Relaxed surfaces of ScPdSb (F-43m)

Miller indices refer to the conventional cell with roughly a = 6.3 Å. A slab's termination, or an adsorbate's site, needn't be the most stable one. Unless it was free, the lattice is the bulk crystal's, which may come from another functional.

A (210) slab (10 Pd, 10 Sb and 10 Sc atoms), relaxed in r2SCAN with the first 12 atoms held:
30
Lattice="6.3412 0 0 -3.1706 7.0896 0 0 0 28.3703" pbc="T T F"
Sc 0 5.672 11.704
Sb 3.171 5.672 11.704
Pd -1.585 3.545 12.413
Sc 0 1.418 13.122
Sb 3.171 1.418 13.122
Pd 1.585 6.381 13.831
Sb 0 4.254 14.54
Sc 3.171 4.254 14.54
Pd 1.585 2.127 15.249
Sb 0 0 15.958
Sc 3.171 0 15.958
Pd -1.585 4.963 16.667
Sb 3.062 4.323 7.391
Sc -0.246 4.489 7.695
Pd 4.72 2.201 8.275
Sb 3.147 0.039 8.799
Sc 3.194 6.976 8.865
Pd 1.534 4.972 9.657
Sc 3.167 2.849 10.248
Sb 0.018 2.8 10.269
Pd 1.578 0.702 10.999
Sc -0.007 2.81 17.414
Sb 3.188 2.859 17.376
Pd 4.711 0.697 18.036
Sc 3.12 5.729 18.736
Sb -0.007 5.602 18.879
Pd 1.541 3.437 19.386
Sc 3.072 1.318 20.044
Sb -0.249 1.522 20.4
Pd -1.751 6.551 20.682
